Relaxed structures: Pm-3m HoHg(100) on P63/mmc Ru(10-11)

3 cells of HoHg(100) on 3 of Ru(10-11), with [011] along [2-1-1-3]; the film is strained by +1.8% and −3.7% in the plane and +1.4% along its normal. The learned potential PET-MAD placed the film on the substrate, for up to three pairs of terminations. DFT then relaxed up to 6 Å on each side of the interface, with the rest of the substrate held and the rest of the film rigid, and the same atoms of each slab alone.

The interface (12 Hg, 12 Ho and 36 Ru atoms), relaxed in r2SCAN+rVV10:
60
Lattice="1.3496 4.8653 0 -8.0975 0 0 0 0 40.32" pbc="T T F"
Ru -5.4 4.692 7.32
Ru -2.7 4.692 7.32
Ru -0.001 4.692 7.32
Ru -6.748 2.472 7.605
Ru -4.049 2.472 7.605
Ru -1.35 2.472 7.605
Ru -5.4 0.918 9.277
Ru -2.701 0.918 9.277
Ru -0.002 0.918 9.277
Ru -5.399 3.544 9.581
Ru -2.7 3.544 9.581
Ru 0 3.544 9.581
Ru -6.749 2.057 11.33
Ru -4.049 2.057 11.33
Ru -1.35 2.057 11.33
Ru -6.748 4.677 11.667
Ru -4.049 4.677 11.667
Ru -1.35 4.677 11.667
Ru -5.403 3.183 13.37
Ru -2.699 3.189 13.369
Ru 0.003 3.18 13.374
Ru -6.754 0.928 13.715
Ru -4.051 0.925 13.693
Ru -1.349 0.924 13.709
Ru -6.739 4.315 15.436
Ru -4.058 4.333 15.418
Ru -1.355 4.305 15.411
Ru -2.708 2.047 15.729
Ru 0.01 2.029 15.788
Ru -5.427 2.076 15.792
Ru -1.391 0.51 17.437
Ru -4.05 0.599 17.433
Ru -6.729 0.517 17.527
Ru -1.379 3.112 17.714
Ru -3.979 3.199 17.708
Ru -6.802 3.184 17.811
Ho -0.181 1.142 19.778
Ho -5.174 2.599 19.939
Ho -1.994 4.407 19.941
Hg 0.48 3.527 21.819
Hg -5.881 0.23 21.885
Hg -2.649 1.921 21.882
Ho -0.214 1.085 23.624
Ho -2.01 4.33 23.647
Ho -5.165 2.683 23.651
Hg -5.837 0.265 25.465
Hg -2.688 1.886 25.465
Hg 0.461 3.508 25.465
Ho -0.214 1.075 27.321
Ho -5.162 2.697 27.321
Ho -2.013 4.319 27.321
Hg -5.834 0.269 29.231
Hg -2.685 1.89 29.231
Hg 0.464 3.512 29.231
Ho -0.214 1.071 31.131
Ho -5.163 2.693 31.131
Ho -2.013 4.314 31.131
Hg -5.841 0.26 32.848
Hg -2.692 1.882 32.848
Hg 0.457 3.504 32.848

The strained slab of Pm-3m HoHg(100) alone (12 Hg and 12 Ho atoms), relaxed in r2SCAN+rVV10:
24
Lattice="1.3496 4.8653 0 -8.0975 0 0 0 0 26.88" pbc="T T F"
Ho -0.219 1.028 7.179
Ho -5.168 2.65 7.176
Ho -2.017 4.271 7.176
Hg -5.842 0.217 8.794
Hg -2.696 1.84 8.795
Hg 0.455 3.461 8.798
Ho -0.22 1.028 10.755
Ho -5.168 2.65 10.755
Ho -2.019 4.272 10.755
Hg -5.843 0.217 12.562
Hg -2.694 1.839 12.562
Hg 0.455 3.461 12.562
Ho -0.22 1.028 14.418
Ho -5.169 2.65 14.418
Ho -2.02 4.271 14.418
Hg -5.841 0.221 16.327
Hg -2.692 1.843 16.327
Hg 0.457 3.465 16.327
Ho -0.22 1.024 18.227
Ho -5.169 2.645 18.227
Ho -2.02 4.267 18.227
Hg -5.848 0.213 19.944
Hg -2.699 1.835 19.944
Hg 0.45 3.456 19.944

The interface (12 Hg, 12 Ho and 36 Ru atoms), relaxed in r2SCAN+rVV10:
60
Lattice="1.3496 4.8653 0 -8.0975 0 0 0 0 40.32" pbc="T T F"
Ru -5.4 4.692 7.447
Ru -2.7 4.692 7.447
Ru -0.001 4.692 7.447
Ru -6.748 2.472 7.731
Ru -4.049 2.472 7.731
Ru -1.35 2.472 7.731
Ru -5.4 0.918 9.403
Ru -2.701 0.918 9.403
Ru -0.002 0.918 9.403
Ru -5.399 3.544 9.707
Ru -2.7 3.544 9.707
Ru 0 3.544 9.707
Ru -6.749 2.057 11.456
Ru -4.049 2.057 11.456
Ru -1.35 2.057 11.456
Ru -6.748 4.677 11.793
Ru -4.049 4.677 11.793
Ru -1.35 4.677 11.793
Ru -5.402 3.183 13.491
Ru -2.698 3.184 13.49
Ru 0.006 3.188 13.497
Ru -6.758 0.929 13.828
Ru -4.051 0.926 13.824
Ru -1.347 0.934 13.827
Ru -6.747 4.347 15.578
Ru -4.059 4.321 15.563
Ru -1.34 4.336 15.56
Ru -5.425 2.08 15.886
Ru -2.673 2.078 15.875
Ru 0.005 2.09 15.913
Ru -4.071 0.56 17.472
Ru -6.731 0.549 17.596
Ru -1.35 0.566 17.586
Ru -4.017 3.121 17.83
Ru -6.713 3.2 17.871
Ru -1.377 3.231 17.895
Hg -3.04 0.631 19.881
Hg 0.006 1.909 19.867
Hg -5.114 3.997 20.05
Ho -2.495 3.064 21.366
Ho -5.584 1.455 21.514
Ho 0.572 4.53 21.592
Hg -3.191 0.595 23.442
Hg -0.064 2.157 23.44
Hg -4.943 3.849 23.44
Ho -5.657 1.393 25.226
Ho -2.508 3.015 25.226
Ho 0.641 4.636 25.226
Hg -3.183 0.582 27.082
Hg -0.034 2.204 27.082
Hg -4.982 3.826 27.082
Ho -5.656 1.39 28.962
Ho -2.507 3.012 28.962
Ho 0.642 4.634 28.962
Hg -3.185 0.581 30.949
Hg -0.036 2.203 30.949
Hg -4.984 3.825 30.949
Ho -5.658 1.387 32.717
Ho -2.509 3.009 32.717
Ho 0.64 4.631 32.717

The strained slab of Pm-3m HoHg(100) alone (12 Hg and 12 Ho atoms), relaxed in r2SCAN+rVV10:
24
Lattice="1.3496 4.8653 0 -8.0975 0 0 0 0 26.88" pbc="T T F"
Hg -3.18 0.622 6.981
Hg -0.03 2.244 6.979
Hg -4.975 3.864 6.981
Ho -5.652 1.433 8.698
Ho -2.501 3.054 8.698
Ho 0.648 4.676 8.695
Hg -3.178 0.624 10.591
Hg -0.031 2.247 10.591
Hg -4.978 3.868 10.591
Ho -5.652 1.435 12.461
Ho -2.503 3.056 12.461
Ho 0.646 4.678 12.461
Hg -3.178 0.624 14.316
Hg -0.029 2.246 14.316
Hg -4.978 3.867 14.316
Ho -5.652 1.432 16.197
Ho -2.503 3.054 16.197
Ho 0.646 4.675 16.197
Hg -3.18 0.623 18.183
Hg -0.031 2.245 18.183
Hg -4.98 3.866 18.183
Ho -5.653 1.429 19.952
Ho -2.504 3.051 19.952
Ho 0.645 4.672 19.952
